Relaxed structures: P213 RhSi(100) on P21/c HfO2(11-1)

4 cells of RhSi(100) on 2 of HfO2(11-1), with [011] along [101]; the film is strained by +1.6% and −2.0% in the plane and +0.6% along its normal. The learned potential PET-MAD placed the film on the substrate, for up to three pairs of terminations. DFT then relaxed up to 6 Å on each side of the interface, with the rest of the substrate held and the rest of the film rigid, and the same atoms of each slab alone.

The interface (48 Hf, 96 O, 40 Rh and 40 Si atoms), relaxed in r2SCAN+rVV10:
224
Lattice="6.7011 0 0 -0.268 13.0119 0 0 0 43.2" pbc="T T F"
O 4.355 2.137 6.689
O 0.871 8.643 6.689
O 1.393 1.304 7.135
O 4.61 7.81 7.135
O 6.086 4.485 7.234
O 2.601 10.991 7.234
O 5.948 0.157 7.639
Hf 6.097 2.254 7.584
O 2.463 6.662 7.639
Hf 2.613 8.76 7.584
O 3.078 4.288 7.797
O 6.294 10.794 7.797
Hf 4.458 5.872 7.858
Hf 0.974 12.378 7.858
Hf 2.988 2.244 8.12
Hf 1.156 5.16 8.145
Hf 6.205 8.75 8.12
Hf 4.373 11.666 8.145
O 3.2 0.106 8.643
O 6.416 6.612 8.643
O 1.008 3.191 8.847
O 4.224 9.697 8.847
O 4.912 2.403 9.179
O 1.428 8.909 9.179
O 4.22 6.134 9.82
O 0.735 12.64 9.82
O 1.455 5.437 10.202
O 4.672 11.943 10.202
O 2.738 2.02 10.42
O 5.955 8.526 10.42
Hf 6.169 6.36 10.744
Hf 2.684 12.866 10.744
O 5.993 4.32 10.899
O 2.509 10.826 10.899
Hf 1.229 3.392 10.983
Hf 4.445 9.898 10.983
Hf 4.686 2.76 11.172
Hf 1.202 9.266 11.172
O 6.627 1.845 11.286
O 3.143 8.351 11.286
Hf 2.943 6.339 11.45
Hf 6.16 12.845 11.45
O 3.189 4.167 11.748
O 6.406 10.673 11.748
O 4.451 0.744 11.957
O 0.967 7.249 11.957
O 4.879 6.458 12.327
O 1.394 12.964 12.327
O 1.018 3.814 12.996
O 4.235 10.32 12.996
O 4.93 3.023 13.367
O 1.446 9.529 13.367
O 2.709 6.116 13.576
O 5.926 12.622 13.576
Hf 2.956 3.932 13.885
Hf 6.173 10.438 13.885
O 2.761 1.908 14.026
O 5.977 8.414 14.026
Hf 4.698 1.02 14.145
Hf 1.214 7.525 14.145
Hf 1.467 0.35 14.317
Hf 4.683 6.856 14.317
O -0.08 5.967 14.436
O 3.136 12.473 14.436
Hf 6.426 3.943 14.577
Hf 2.941 10.449 14.577
O -0.029 1.759 14.886
O 3.188 8.265 14.886
O 4.452 4.853 15.095
O 0.967 11.358 15.095
O 1.662 4.062 15.466
O 4.879 10.568 15.466
O 4.503 1.417 16.135
O 1.018 7.923 16.135
O 1.714 0.626 16.505
O 4.93 7.132 16.505
O 6.194 3.72 16.714
O 2.709 10.225 16.714
Hf 6.441 1.535 17.024
Hf 2.956 8.041 17.024
O 2.761 6.017 17.164
O 5.977 12.523 17.164
Hf 4.698 5.129 17.284
Hf 1.214 11.635 17.284
Hf 1.467 4.459 17.455
Hf 4.683 10.965 17.455
O 3.404 3.57 17.575
O -0.08 10.076 17.575
Hf 3.209 1.546 17.715
Hf 6.426 8.052 17.715
O -0.029 5.868 18.025
O 3.188 12.374 18.025
O 1.235 2.456 18.233
O 4.452 8.962 18.233
O 5.147 1.665 18.604
O 1.662 8.171 18.604
O 4.503 5.526 19.273
O 1.018 12.032 19.273
O 4.918 11.244 19.647
O 1.712 4.769 19.652
O 2.974 1.319 19.854
O 6.197 7.814 19.861
Hf 6.443 5.642 20.169
Hf 2.946 12.157 20.169
O 6.241 3.63 20.277
O 2.749 10.123 20.281
Hf 1.476 2.74 20.429
Hf 4.683 9.238 20.419
Hf 4.954 2.058 20.589
Hf 1.467 8.574 20.59
O 0.196 1.179 20.703
O 3.397 7.668 20.699
Hf 3.224 5.651 20.864
Hf 6.407 12.171 20.852
O 3.469 3.485 21.117
O -0.054 9.958 21.151
O 4.725 0.072 21.384
O 1.24 6.551 21.443
O 1.637 12.237 21.73
O 5.184 5.812 21.806
O 1.288 3.21 22.396
O 4.461 9.638 22.406
O 5.207 2.384 22.745
O 1.684 8.833 22.743
O 3.016 5.399 22.996
O 6.144 11.903 22.952
Hf 3.282 3.214 23.241
O 3.033 1.205 23.278
Hf 6.425 9.75 23.265
Hf 1.558 6.823 23.527
Hf 4.971 0.35 23.582
O 6.314 7.729 23.645
Hf 1.422 12.674 23.695
Hf 4.967 6.19 23.782
O 3.397 11.828 23.847
O 0.256 1.088 24.047
Hf 0.047 3.147 24.037
O 0.262 5.298 23.985
Hf 3.16 9.794 23.99
O 3.49 7.64 24.121
O 1.212 10.659 24.382
O 4.761 4.172 24.529
O 2.016 3.314 24.806
O 5.066 10.026 24.838
Si 4.987 3.768 26.331
Rh 4.198 1.463 26.368
Rh 0.482 5.017 26.35
Rh 0.729 11.331 26.443
Si 2.297 3.139 26.482
Rh 3.882 7.917 26.523
Si 5.206 10.289 26.499
Si 1.992 0.582 26.605
Si 1.723 7.053 26.668
Si 5.631 12.894 27.025
Rh 0.143 2.28 27.213
Si 5.525 6.362 27.283
Si 2.297 9.614 27.258
Rh 3.339 5.206 27.361
Rh 0.015 8.647 27.389
Rh 3.425 11.85 27.354
Si 0.093 4.13 28.697
Rh 4.371 9.604 28.747
Rh 0.942 12.862 28.695
Si 3.556 0.863 28.767
Rh 4.517 3.047 28.765
Rh 1.045 6.338 28.805
Si 3.36 7.335 28.789
Si 0.004 10.632 28.782
Si 6.243 1.49 29.568
Si 2.796 4.628 29.619
Rh 5.065 5.679 29.643
Si 6.089 7.972 29.636
Si 2.712 11.231 29.607
Rh 1.813 2.38 29.696
Rh 1.699 8.961 29.68
Rh 5.006 12.215 29.664
Si 1.856 0.421 31.119
Rh 4.146 1.438 31.097
Si 5.135 3.66 31.097
Rh 0.706 4.686 31.078
Si 1.721 6.923 31.123
Rh 4.021 7.944 31.08
Si 5.007 10.189 31.108
Rh 0.604 11.213 31.089
Rh 0.123 2.07 31.981
Si 2.409 3.07 31.96
Rh 3.407 5.323 31.981
Si 5.692 6.323 31.96
Rh -0.011 8.576 31.981
Si 2.275 9.576 31.96
Rh 3.273 11.829 31.981
Si 5.558 12.829 31.96
Rh 4.502 3.082 33.405
Rh 1.085 6.335 33.405
Rh 4.368 9.588 33.405
Rh 0.951 12.841 33.405
Si 3.493 0.844 33.455
Si 0.076 4.097 33.455
Si 3.359 7.35 33.455
Si -0.058 10.603 33.455
Si 6.222 1.449 34.309
Rh 1.806 2.464 34.254
Si 2.805 4.702 34.309
Rh 5.09 5.717 34.254
Si 6.088 7.955 34.309
Rh 1.672 8.97 34.254
Si 2.671 11.208 34.309
Rh 4.955 12.223 34.254
Rh 4.101 1.47 35.725
Rh 0.683 4.723 35.725
Rh 3.967 7.976 35.725
Rh 0.549 11.229 35.725
Si 1.848 0.416 35.888
Si 5.131 3.669 35.888
Si 1.714 6.922 35.888
Si 4.997 10.175 35.888
Rh 0.171 2.032 36.516
Si 2.426 3.112 36.53
Rh 3.455 5.285 36.516
Si 5.709 6.365 36.53
Rh 0.037 8.538 36.516
Si 2.292 9.618 36.53
Rh 3.321 11.791 36.516
Si 5.575 12.871 36.53

The strained slab of P213 RhSi(100) alone (40 Rh and 40 Si atoms), relaxed in r2SCAN+rVV10:
80
Lattice="6.7011 0 0 -0.268 13.0119 0 0 0 23.04" pbc="T T F"
Si 1.901 0.506 6.542
Rh 4.051 1.55 6.496
Si 5.184 3.759 6.542
Rh 0.634 4.803 6.496
Si 1.767 7.011 6.542
Rh 3.918 8.056 6.496
Si 5.051 10.264 6.542
Rh 0.5 11.309 6.496
Si 2.314 3.125 7.177
Si 5.598 6.378 7.177
Si 2.18 9.63 7.177
Si 5.464 12.883 7.177
Rh 0.117 2.077 7.307
Rh 3.4 5.33 7.307
Rh -0.017 8.583 7.307
Rh 3.266 11.835 7.307
Si 3.471 0.88 8.744
Si 0.054 4.133 8.744
Si 3.337 7.386 8.744
Si -0.08 10.639 8.744
Rh 4.474 3.125 8.768
Rh 1.056 6.378 8.768
Rh 4.34 9.631 8.768
Rh 0.922 12.884 8.768
Si 6.199 1.489 9.601
Rh 1.776 2.489 9.621
Si 2.782 4.742 9.601
Rh 5.06 5.742 9.621
Si 6.065 7.995 9.601
Rh 1.642 8.995 9.621
Si 2.648 11.248 9.601
Rh 4.926 12.248 9.621
Si 1.824 0.459 11.097
Rh 4.103 1.47 11.067
Si 5.108 3.712 11.097
Rh 0.685 4.723 11.067
Si 1.69 6.965 11.097
Rh 3.969 7.976 11.067
Si 4.974 10.217 11.097
Rh 0.551 11.229 11.067
Si 2.381 3.101 11.938
Si 5.665 6.354 11.938
Si 2.247 9.607 11.938
Si 5.531 12.86 11.938
Rh 0.096 2.101 11.959
Rh 3.379 5.354 11.959
Rh -0.038 8.607 11.959
Rh 3.245 11.86 11.959
Si 3.466 0.875 13.433
Rh 4.475 3.113 13.382
Si 0.048 4.128 13.433
Rh 1.057 6.366 13.382
Si 3.332 7.381 13.433
Rh 4.341 9.619 13.382
Si -0.086 10.634 13.433
Rh 0.923 12.872 13.382
Rh 1.778 2.495 14.232
Rh 5.062 5.748 14.232
Rh 1.644 9.001 14.232
Rh 4.928 12.254 14.232
Si 6.194 1.48 14.286
Si 2.777 4.733 14.286
Si 6.061 7.986 14.286
Si 2.643 11.239 14.286
Rh 4.073 1.501 15.703
Rh 0.655 4.754 15.703
Rh 3.939 8.007 15.703
Rh 0.521 11.26 15.703
Si 1.82 0.448 15.866
Si 5.104 3.701 15.866
Si 1.686 6.954 15.866
Si 4.97 10.207 15.866
Rh 0.144 2.064 16.494
Si 2.398 3.143 16.508
Rh 3.427 5.316 16.494
Si 5.682 6.396 16.508
Rh 0.01 8.569 16.494
Si 2.264 9.649 16.508
Rh 3.293 11.822 16.494
Si 5.548 12.902 16.508
